Relaxed structures from a DFT study of B at the Σ5 (210)[001] symmetric tilt grain boundary in fcc Rh

They can include metastable forms and reference structures, such as a clean host or a free molecule. Learned potentials proposed many of the starting structures, and made any amorphous part.

A bicrystal and its third vector (BRh150), relaxed in r2SCAN:
151
Lattice="9.5015 -4.2492 0.0009 0 8.4984 -0.0016 0.0003 -0.0048 26.3169" pbc="T T T"
Rh 6.651 -1.684 1.145
Rh 0.951 2.565 1.143
Rh 4.751 2.565 1.142
Rh 8.552 2.566 1.143
Rh 2.85 6.814 1.142
Rh 8.552 -3.405 1.789
Rh 2.852 0.844 1.788
Rh 6.651 0.844 1.789
Rh 0.95 5.093 1.788
Rh 4.75 5.093 1.788
Rh 4.75 -0.86 2.698
Rh 8.552 -0.861 2.698
Rh 2.851 3.39 2.696
Rh 6.651 3.391 2.694
Rh 0.95 7.641 2.694
Rh 6.65 -2.582 3.584
Rh 0.951 1.668 3.582
Rh 4.752 1.668 3.581
Rh 8.552 1.667 3.578
Rh 2.85 5.917 3.581
Rh 2.851 -0.014 4.378
Rh 6.651 -0.015 4.377
Rh 0.95 4.234 4.376
Rh 4.751 4.235 4.377
Rh 8.552 4.236 4.375
Rh 2.851 2.53 5.249
Rh 6.65 2.532 5.245
Rh 0.952 6.782 5.245
Rh 4.75 -1.719 5.251
Rh 8.552 -1.72 5.251
Rh 0.951 0.836 6.132
Rh 4.752 0.836 6.129
Rh 8.552 0.837 6.117
Rh 2.85 5.085 6.129
Rh 6.65 5.085 6.132
Rh 2.852 -0.85 6.916
Rh 6.651 -0.851 6.915
Rh 0.95 3.398 6.914
Rh 4.75 3.399 6.915
Rh 8.551 3.404 6.904
Rh 8.552 -2.548 7.803
Rh 2.849 1.701 7.798
Rh 6.654 1.706 7.788
Rh 0.947 5.955 7.787
Rh 4.752 5.951 7.798
Rh 8.551 0.008 8.649
Rh 0.95 0 8.667
Rh 4.749 -0.003 8.661
Rh 2.852 4.246 8.661
Rh 6.651 4.249 8.667
Rh 8.551 2.561 9.448
Rh 6.65 -1.685 9.475
Rh 0.951 2.565 9.474
Rh 4.752 2.564 9.466
Rh 2.85 6.813 9.466
Rh 6.64 0.857 10.329
Rh 0.961 5.106 10.328
Rh 8.551 -3.418 10.37
Rh 2.854 0.839 10.352
Rh 4.748 5.088 10.351
Rh 4.747 -0.865 11.243
Rh 8.551 -0.895 11.194
Rh 2.855 3.384 11.241
Rh 6.639 3.385 11.255
Rh 0.962 7.634 11.255
Rh 6.632 -2.605 11.929
Rh 0.969 1.645 11.927
Rh 4.742 1.668 11.918
Rh 8.551 1.728 11.907
Rh 2.859 5.917 11.918
B 8.552 -0.09 13.119
Rh 2.864 -0.04 13.118
Rh 6.505 -0.038 13.119
Rh 1.097 4.211 13.118
Rh 4.738 4.21 13.116
Rh 8.552 4.22 13.116
Rh 6.632 -2.598 14.309
Rh 0.97 1.652 14.308
Rh 4.743 1.675 14.317
Rh 8.552 1.732 14.328
Rh 2.86 5.924 14.317
Rh 4.747 -0.86 14.995
Rh 8.552 -0.891 15.044
Rh 2.855 3.389 14.994
Rh 6.64 3.39 14.979
Rh 0.963 7.639 14.979
Rh 8.552 -3.413 15.868
Rh 2.854 0.844 15.884
Rh 6.64 0.862 15.906
Rh 0.962 5.111 15.905
Rh 4.748 5.093 15.883
Rh 6.651 -1.679 16.764
Rh 0.952 2.57 16.762
Rh 4.752 2.57 16.769
Rh 8.552 2.567 16.787
Rh 2.85 6.819 16.769
Rh 0.951 0.006 17.569
Rh 4.749 0.002 17.576
Rh 8.552 0.014 17.587
Rh 2.853 4.252 17.574
Rh 6.652 4.255 17.567
Rh 8.552 -2.542 18.435
Rh 2.85 1.707 18.437
Rh 6.654 1.711 18.447
Rh 0.948 5.96 18.446
Rh 4.752 5.956 18.437
Rh 2.852 -0.844 19.322
Rh 6.652 -0.845 19.323
Rh 0.95 3.404 19.322
Rh 4.75 3.405 19.321
Rh 8.552 3.409 19.331
Rh 0.951 0.841 20.103
Rh 4.752 0.842 20.107
Rh 8.552 0.843 20.118
Rh 2.85 5.091 20.107
Rh 6.651 5.09 20.103
Rh 4.751 -1.714 20.987
Rh 8.552 -1.715 20.986
Rh 2.851 2.536 20.986
Rh 6.65 2.538 20.99
Rh 0.952 6.787 20.99
Rh 2.851 -0.009 21.859
Rh 6.652 -0.01 21.86
Rh 0.95 4.239 21.858
Rh 4.751 4.24 21.857
Rh 8.552 4.241 21.86
Rh 6.651 -2.576 22.655
Rh 0.951 1.673 22.653
Rh 4.752 1.673 22.655
Rh 8.552 1.673 22.658
Rh 2.85 5.922 22.655
Rh 4.75 -0.856 23.54
Rh 8.552 -0.857 23.538
Rh 2.852 3.394 23.538
Rh 6.651 3.396 23.541
Rh 0.951 7.645 23.541
Rh 8.552 -3.401 24.449
Rh 2.852 0.848 24.447
Rh 6.652 0.848 24.446
Rh 0.951 5.097 24.445
Rh 4.75 5.097 24.447
Rh 6.651 -1.677 25.091
Rh 0.951 2.572 25.09
Rh 4.752 2.573 25.091
Rh 8.552 2.574 25.091
Rh 2.851 6.822 25.091
Rh 0.95 0.001 26.275
Rh 4.753 -0.002 26.275
Rh 8.552 -0.005 26.275
Rh 2.849 4.247 26.275
Rh 6.652 4.25 26.275

A bicrystal and its third vector (Rh150), relaxed in r2SCAN:
150
Lattice="9.5015 -4.2492 0 0 8.4984 0 0 0 26.2447" pbc="T T T"
Rh 6.651 -1.645 1.146
Rh 0.95 2.604 1.146
Rh 4.751 2.604 1.146
Rh 8.551 2.604 1.146
Rh 2.85 6.853 1.146
Rh 8.551 -3.374 1.788
Rh 2.85 0.875 1.788
Rh 6.651 0.875 1.788
Rh 0.95 5.124 1.788
Rh 4.751 5.124 1.788
Rh 4.751 -0.828 2.696
Rh 8.551 -0.828 2.696
Rh 2.85 3.421 2.696
Rh 6.651 3.421 2.696
Rh 0.95 7.671 2.696
Rh 6.651 -2.548 3.579
Rh 0.95 1.702 3.579
Rh 4.751 1.702 3.579
Rh 8.551 1.702 3.579
Rh 2.85 5.951 3.579
Rh 2.85 0.019 4.377
Rh 6.651 0.019 4.377
Rh 0.95 4.268 4.377
Rh 4.751 4.268 4.377
Rh 8.551 4.268 4.377
Rh 4.751 -1.686 5.248
Rh 8.551 -1.686 5.248
Rh 2.85 2.563 5.248
Rh 6.651 2.563 5.248
Rh 0.95 6.813 5.248
Rh 0.95 0.868 6.129
Rh 4.751 0.868 6.129
Rh 8.551 0.868 6.129
Rh 2.85 5.118 6.129
Rh 6.651 5.118 6.129
Rh 2.85 -0.817 6.91
Rh 6.651 -0.817 6.91
Rh 0.95 3.432 6.91
Rh 4.751 3.432 6.91
Rh 8.551 3.432 6.91
Rh 8.551 -2.515 7.795
Rh 2.85 1.734 7.795
Rh 6.651 1.734 7.795
Rh 0.95 5.983 7.795
Rh 4.751 5.983 7.795
Rh 0.95 0.031 8.664
Rh 4.751 0.031 8.664
Rh 8.551 0.031 8.664
Rh 2.85 4.28 8.664
Rh 6.651 4.28 8.664
Rh 6.651 -1.652 9.459
Rh 0.95 2.597 9.459
Rh 4.751 2.597 9.459
Rh 8.551 2.597 9.459
Rh 2.85 6.846 9.459
Rh 8.551 -3.377 10.346
Rh 2.85 0.872 10.346
Rh 6.651 0.872 10.346
Rh 0.95 5.121 10.346
Rh 4.751 5.121 10.346
Rh 4.751 -0.832 11.253
Rh 8.551 -0.832 11.253
Rh 2.85 3.417 11.253
Rh 6.651 3.417 11.253
Rh 0.95 7.666 11.253
Rh 6.651 -2.549 11.899
Rh 0.95 1.7 11.899
Rh 4.751 1.7 11.899
Rh 8.551 1.7 11.899
Rh 2.85 5.949 11.899
Rh 2.85 -0.012 13.086
Rh 6.651 -0.012 13.086
Rh 0.95 4.237 13.086
Rh 4.751 4.237 13.086
Rh 8.551 4.237 13.086
Rh 6.651 -2.604 14.268
Rh 0.95 1.645 14.268
Rh 4.751 1.645 14.268
Rh 8.551 1.645 14.268
Rh 2.85 5.894 14.268
Rh 4.751 -0.875 14.91
Rh 8.551 -0.875 14.91
Rh 2.85 3.374 14.91
Rh 6.651 3.374 14.91
Rh 0.95 7.623 14.91
Rh 8.551 -3.421 15.819
Rh 2.85 0.828 15.819
Rh 6.651 0.828 15.819
Rh 0.95 5.077 15.819
Rh 4.751 5.077 15.819
Rh 6.651 -1.702 16.702
Rh 0.95 2.548 16.702
Rh 4.751 2.548 16.702
Rh 8.551 2.548 16.702
Rh 2.85 6.797 16.702
Rh 0.95 -0.019 17.499
Rh 4.751 -0.019 17.499
Rh 8.551 -0.019 17.499
Rh 2.85 4.23 17.499
Rh 6.651 4.23 17.499
Rh 8.551 -2.563 18.37
Rh 2.85 1.686 18.37
Rh 6.651 1.686 18.37
Rh 0.95 5.935 18.37
Rh 4.751 5.935 18.37
Rh 2.85 -0.868 19.251
Rh 6.651 -0.868 19.251
Rh 0.95 3.381 19.251
Rh 4.751 3.381 19.251
Rh 8.551 3.381 19.251
Rh 0.95 0.817 20.032
Rh 4.751 0.817 20.032
Rh 8.551 0.817 20.032
Rh 2.85 5.067 20.032
Rh 6.651 5.067 20.032
Rh 4.751 -1.734 20.917
Rh 8.551 -1.734 20.917
Rh 2.85 2.515 20.917
Rh 6.651 2.515 20.917
Rh 0.95 6.765 20.917
Rh 2.85 -0.031 21.787
Rh 6.651 -0.031 21.787
Rh 0.95 4.219 21.787
Rh 4.751 4.219 21.787
Rh 8.551 4.219 21.787
Rh 6.651 -2.597 22.581
Rh 0.95 1.652 22.581
Rh 4.751 1.652 22.581
Rh 8.551 1.652 22.581
Rh 2.85 5.902 22.581
Rh 4.751 -0.872 23.468
Rh 8.551 -0.872 23.468
Rh 2.85 3.377 23.468
Rh 6.651 3.377 23.468
Rh 0.95 7.627 23.468
Rh 8.551 -3.417 24.376
Rh 2.85 0.832 24.376
Rh 6.651 0.832 24.376
Rh 0.95 5.082 24.376
Rh 4.751 5.082 24.376
Rh 6.651 -1.7 25.022
Rh 0.95 2.549 25.022
Rh 4.751 2.549 25.022
Rh 8.551 2.549 25.022
Rh 2.85 6.798 25.022
Rh 0.95 0.012 26.208
Rh 4.751 0.012 26.208
Rh 8.551 0.012 26.208
Rh 2.85 4.261 26.208
Rh 6.651 4.261 26.208

A bicrystal and its third vector (BRh60), relaxed in r2SCAN:
61
Lattice="5.7009 -4.2492 -0.0047 1.9003 4.2492 0.0051 0.0013 0.0307 26.4094" pbc="T T T"
Rh 2.852 -1.635 1.142
Rh 6.651 -1.637 1.142
Rh 4.752 -3.368 1.783
Rh 2.851 0.882 1.787
Rh 4.751 -0.819 2.692
Rh 2.851 3.43 2.695
Rh 0.951 1.711 3.578
Rh 4.751 1.71 3.578
Rh 2.851 0.029 4.378
Rh 6.653 0.029 4.377
Rh 4.752 -1.676 5.243
Rh 2.851 2.574 5.248
Rh 0.95 0.882 6.126
Rh 4.753 0.882 6.118
Rh 2.853 -0.803 6.905
Rh 6.652 -0.806 6.909
Rh 4.752 -2.502 7.791
Rh 2.854 1.747 7.795
Rh 0.949 0.039 8.656
Rh 4.754 0.052 8.654
Rh 2.854 -1.646 9.461
Rh 6.652 -1.642 9.471
Rh 4.764 -3.362 10.347
Rh 2.843 0.888 10.334
Rh 4.757 -0.857 11.205
Rh 2.847 3.418 11.229
Rh 0.97 1.696 11.948
Rh 4.733 1.738 11.944
B 4.756 -0.08 13.159
Rh 2.707 -0.036 13.159
Rh 6.805 -0.034 13.159
Rh 0.971 1.696 14.38
Rh 4.735 1.738 14.384
Rh 4.758 -0.856 15.113
Rh 2.848 3.419 15.099
Rh 4.765 -3.361 15.971
Rh 2.844 0.889 15.994
Rh 6.653 -1.642 16.848
Rh 2.855 -1.646 16.857
Rh 0.95 0.039 17.666
Rh 4.755 0.052 17.669
Rh 4.753 -2.502 18.528
Rh 2.855 1.747 18.533
Rh 2.853 -0.804 19.413
Rh 6.653 -0.807 19.409
Rh 0.951 0.881 20.199
Rh 4.754 0.881 20.207
Rh 4.753 -1.675 21.077
Rh 2.852 2.574 21.081
Rh 2.852 0.028 21.946
Rh 6.654 0.028 21.947
Rh 0.952 1.71 22.746
Rh 4.752 1.709 22.747
Rh 4.752 -0.815 23.628
Rh 2.852 3.434 23.634
Rh 4.753 -3.361 24.534
Rh 2.852 0.889 24.539
Rh 2.853 -1.645 25.182
Rh 6.651 -1.646 25.183
Rh 0.953 0.076 26.374
Rh 4.753 0.076 26.374

A bicrystal and its third vector (Rh60), relaxed in r2SCAN:
60
Lattice="5.7009 -4.2492 0 1.9003 4.2492 0 0 0 26.2409" pbc="T T T"
Rh 2.85 -1.64 1.147
Rh 6.651 -1.64 1.147
Rh 4.75 -3.37 1.784
Rh 2.85 0.879 1.784
Rh 4.751 -0.822 2.696
Rh 2.85 3.428 2.696
Rh 0.95 1.707 3.579
Rh 4.751 1.707 3.579
Rh 2.851 0.026 4.375
Rh 6.651 0.026 4.375
Rh 4.751 -1.678 5.246
Rh 2.85 2.571 5.246
Rh 0.95 0.876 6.129
Rh 4.751 0.876 6.129
Rh 2.851 -0.81 6.908
Rh 6.652 -0.81 6.908
Rh 4.752 -2.507 7.794
Rh 2.851 1.742 7.794
Rh 0.951 0.039 8.664
Rh 4.751 0.039 8.664
Rh 2.851 -1.642 9.457
Rh 6.652 -1.642 9.457
Rh 4.752 -3.368 10.345
Rh 2.852 0.881 10.345
Rh 4.752 -0.822 11.252
Rh 2.852 3.427 11.252
Rh 0.951 1.713 11.898
Rh 4.752 1.713 11.898
Rh 2.851 -0.011 13.086
Rh 6.652 -0.011 13.086
Rh 0.95 1.64 14.268
Rh 4.751 1.64 14.268
Rh 4.751 -0.879 14.904
Rh 2.851 3.37 14.904
Rh 4.751 -3.428 15.816
Rh 2.851 0.822 15.816
Rh 2.851 -1.707 16.699
Rh 6.651 -1.707 16.699
Rh 0.95 -0.026 17.496
Rh 4.751 -0.026 17.496
Rh 4.751 -2.571 18.367
Rh 2.85 1.678 18.367
Rh 2.85 -0.876 19.249
Rh 6.651 -0.876 19.249
Rh 0.949 0.81 20.028
Rh 4.75 0.81 20.028
Rh 4.75 -1.742 20.915
Rh 2.85 2.507 20.915
Rh 2.85 -0.039 21.784
Rh 6.65 -0.039 21.784
Rh 0.949 1.642 22.578
Rh 4.75 1.642 22.578
Rh 4.75 -0.881 23.465
Rh 2.849 3.368 23.465
Rh 4.75 -3.427 24.373
Rh 2.849 0.822 24.373
Rh 2.849 -1.713 25.019
Rh 6.65 -1.713 25.019
Rh 0.95 0.011 26.206
Rh 4.75 0.011 26.206

A bicrystal and its third vector (BRh30), relaxed in r2SCAN:
31
Lattice="3.8006 0 0 -1.9003 4.2492 0.0028 0.0003 0.0174 26.406" pbc="T T T"
Rh 0.95 2.657 1.146
Rh 2.85 0.929 1.785
Rh -0.95 3.476 2.693
Rh 0.95 1.755 3.579
Rh 2.85 0.074 4.375
Rh -0.95 2.62 5.245
Rh 0.95 0.928 6.116
Rh 0.95 3.492 6.919
Rh 2.85 1.788 7.798
Rh 0.95 0.08 8.649
Rh 0.95 2.646 9.474
Rh 2.85 0.911 10.326
Rh -0.95 3.446 11.303
Rh 0.95 1.752 11.935
Rh 2.85 0.197 13.16
B -0.95 2.354 13.163
Rh 0.95 1.753 14.39
Rh -0.951 3.446 15.022
Rh 2.85 0.911 15.999
Rh 0.95 2.647 16.851
Rh 0.95 0.08 17.673
Rh 2.85 1.788 18.527
Rh 0.95 3.492 19.406
Rh 0.95 0.927 20.207
Rh -0.951 2.62 21.081
Rh 2.85 0.073 21.948
Rh 0.95 1.754 22.744
Rh -0.951 3.478 23.633
Rh 2.85 0.933 24.539
Rh 0.95 2.651 25.183
Rh 0.95 0.105 26.368

A bicrystal and its third vector (Rh30), relaxed in r2SCAN:
{"group": "Cmc2_1", "cell": {"a": 3.801, "b": 8.498, "c": 26.243}, "sites": [["Rh", "4a", 0, 0.0492, 0.9534], ["Rh", "4a", 0, 0.0503, 0.6364], ["Rh", "4a", 0, 0.0558, 0.0437], ["Rh", "4a", 0, 0.056, 0.3604], ["Rh", "4a", 0, 0.1479, 0.7335], ["Rh", "4a", 0, 0.1539, 0.2633], ["Rh", "4a", 0, 0.2461, 0.8302], ["Rh", "4a", 0, 0.2498, 0.4986], ["Rh", "4a", 0, 0.2519, 0.1667], ["Rh", "4a", 0, 0.3473, 0.9288], ["Rh", "4a", 0, 0.348, 0.6027], ["Rh", "4a", 0, 0.3522, 0.068], ["Rh", "4a", 0, 0.3531, 0.3942], ["Rh", "4a", 0, 0.4485, 0.6999], ["Rh", "4a", 0, 0.4541, 0.297]]}
